Relaxed crystal structures

YZn3P3 (P63/mmc), relaxed in HSE06:
{"group": "P6_3/mmc", "cell": {"a": 3.991, "c": 19.879}, "sites": [["Y", "2a", 0, 0, 0], ["Zn", "2c", "1/3", "2/3", 0.25], ["Zn", "4f", "1/3", "2/3", 0.6289], ["P", "2d", "1/3", "2/3", 0.75], ["P", "4f", "1/3", "2/3", 0.0836]]}

K3P (P63/mmc), relaxed in HSE06:
{"group": "P6_3/mmc", "cell": {"a": 5.679, "c": 10.049}, "sites": [["K", "2b", 0, 0, 0.25], ["K", "4f", "1/3", "2/3", 0.5804], ["P", "2c", "1/3", "2/3", 0.25]]}

CaCuP (P63/mmc), relaxed in HSE06:
{"group": "P6_3/mmc", "cell": {"a": 4.053, "c": 7.837}, "sites": [["Ca", "2a", 0, 0, 0], ["Cu", "2d", "1/3", "2/3", 0.75], ["P", "2c", "1/3", "2/3", 0.25]]}

ScZn3P3 (P63/mmc), relaxed in HSE06:
{"group": "P6_3/mmc", "cell": {"a": 3.926, "c": 19.461}, "sites": [["Sc", "2a", 0, 0, 0], ["Zn", "2c", "1/3", "2/3", 0.25], ["Zn", "4f", "1/3", "2/3", 0.6265], ["P", "2d", "1/3", "2/3", 0.75], ["P", "4f", "1/3", "2/3", 0.0778]]}

CaCuP (P63/mmc), relaxed in HSE06:
{"group": "P6_3/mmc", "cell": {"a": 4.032, "c": 15.926}, "sites": [["Ca", "2a", 0, 0, 0], ["Ca", "2b", 0, 0, 0.25], ["Cu", "4f", "2/3", "1/3", 0.1253], ["P", "4f", "1/3", "2/3", 0.123]]}

SrCaCu2P2 (P63/mmc), relaxed in HSE06:
{"group": "P6_3/mmc", "cell": {"a": 4.087, "c": 16.388}, "sites": [["Ca", "2a", 0, 0, 0], ["Sr", "2b", 0, 0, 0.25], ["Cu", "4f", "2/3", "1/3", 0.1179], ["P", "4f", "1/3", "2/3", 0.1185]]}

KYCu2P2 (P63/mmc), relaxed in HSE06:
{"group": "P6_3/mmc", "cell": {"a": 4.03, "c": 17.377}, "sites": [["Y", "2a", 0, 0, 0], ["K", "2b", 0, 0, 0.25], ["Cu", "4f", "2/3", "1/3", 0.108], ["P", "4f", "1/3", "2/3", 0.1016]]}

SrMgCu2P2 (P63/mmc), relaxed in HSE06:
{"group": "P6_3/mmc", "cell": {"a": 4.043, "c": 15.15}, "sites": [["Mg", "2a", 0, 0, 0], ["Sr", "2b", 0, 0, 0.25], ["Cu", "4f", "2/3", "1/3", 0.096], ["P", "4f", "1/3", "2/3", 0.1116]]}

Li2CuP (P63/mmc), relaxed in HSE06:
{"group": "P6_3/mmc", "cell": {"a": 4.034, "c": 7.668}, "sites": [["Cu", "2b", 0, 0, 0.25], ["Li", "4f", "1/3", "2/3", 0.5851], ["P", "2c", "1/3", "2/3", 0.25]]}

Li2SrCu2P2 (P63/mmc), relaxed in HSE06:
{"group": "P6_3/mmc", "cell": {"a": 4.08, "c": 16.08}, "sites": [["Sr", "2d", "1/3", "2/3", 0.75], ["Li", "4f", "1/3", "2/3", 0.5425], ["Cu", "4e", 0, 0, 0.1086], ["P", "4f", "1/3", "2/3", 0.1173]]}

Li2BaCu2P2 (P63/mmc), relaxed in HSE06:
{"group": "P6_3/mmc", "cell": {"a": 4.129, "c": 16.575}, "sites": [["Ba", "2d", "1/3", "2/3", 0.75], ["Li", "4f", "1/3", "2/3", 0.5414], ["Cu", "4e", 0, 0, 0.1009], ["P", "4f", "1/3", "2/3", 0.1126]]}

SrCaCu2P2 (P-3m1), relaxed in HSE06:
{"group": "P-3m1", "cell": {"a": 4.101, "c": 8.121}, "sites": [["Ca", "1a", 0, 0, 0], ["Sr", "1b", 0, 0, 0.5], ["Cu", "2d", "2/3", "1/3", 0.2352], ["P", "2d", "1/3", "2/3", 0.2391]]}

SrCaCu2P2 (Pnnm), relaxed in HSE06:
{"group": "Pnnm", "cell": {"a": 8.15, "b": 7.113, "c": 4.094}, "sites": [["Ca", "2a", 0, 0, 0], ["Sr", "2d", 0, 0.5, 0.5], ["Cu", "4g", 0.2508, 0.6681, 0], ["P", "4g", 0.2564, 0.3355, 0]]}
